Relaxed point defects in Nb6FeRh (Pm-3)

Each is one defect in a periodic cell, named by the atoms that it adds and removes. Nearby atoms may have rearranged, and its site needn't be the most stable one. Unless it was free, the lattice is the bulk crystal's, which may come from another functional.

One Fe vacancy (Fe7Nb48Rh8, net moment 1.7 μB), relaxed in r2SCAN+rVV10:
63
Lattice="0 0 -10.2284 0 10.2284 0 10.2284 0 0" pbc="T T T"
Nb 5.114 2.549 -8.956
Nb 5.114 7.679 -8.956
Nb 0 2.581 -8.949
Nb 0 7.647 -8.949
Nb 3.84 0 -7.668
Nb 6.389 0 -7.668
Rh 2.555 2.555 -7.674
Rh 7.674 2.555 -7.674
Nb 1.272 5.114 -7.679
Nb 3.845 5.114 -7.67
Nb 6.383 5.114 -7.67
Nb 8.956 5.114 -7.679
Rh 2.555 7.674 -7.674
Rh 7.674 7.674 -7.674
Nb 1.28 0 -7.647
Nb 8.949 0 -7.647
Nb 0 2.56 -6.389
Nb 5.114 2.558 -6.383
Nb 0 7.668 -6.389
Nb 5.114 7.67 -6.383
Fe 0 0 -5.114
Fe 5.114 0 -5.114
Nb 2.549 1.272 -5.114
Nb 7.679 1.272 -5.114
Nb 2.558 3.845 -5.114
Nb 7.67 3.845 -5.114
Fe 0 5.114 -5.114
Fe 5.114 5.114 -5.114
Nb 2.558 6.383 -5.114
Nb 7.67 6.383 -5.114
Nb 2.549 8.956 -5.114
Nb 7.679 8.956 -5.114
Nb 0 2.56 -3.84
Nb 5.114 2.558 -3.845
Nb 0 7.668 -3.84
Nb 5.114 7.67 -3.845
Nb 1.28 0 -2.581
Nb 3.84 0 -2.56
Nb 6.389 0 -2.56
Nb 8.949 0 -2.581
Rh 2.555 2.555 -2.555
Rh 7.674 2.555 -2.555
Nb 3.845 5.114 -2.558
Nb 6.383 5.114 -2.558
Rh 2.555 7.674 -2.555
Rh 7.674 7.674 -2.555
Nb 1.272 5.114 -2.549
Nb 8.956 5.114 -2.549
Nb 5.114 2.549 -1.272
Nb 0 2.581 -1.28
Nb 0 7.647 -1.28
Nb 5.114 7.679 -1.272
Fe 5.114 0 0
Nb 2.581 1.28 0
Nb 7.647 1.28 0
Nb 2.56 3.84 0
Nb 7.668 3.84 0
Fe 0 5.114 0
Fe 5.114 5.114 0
Nb 2.56 6.389 0
Nb 7.668 6.389 0
Nb 2.581 8.949 0
Nb 7.647 8.949 0
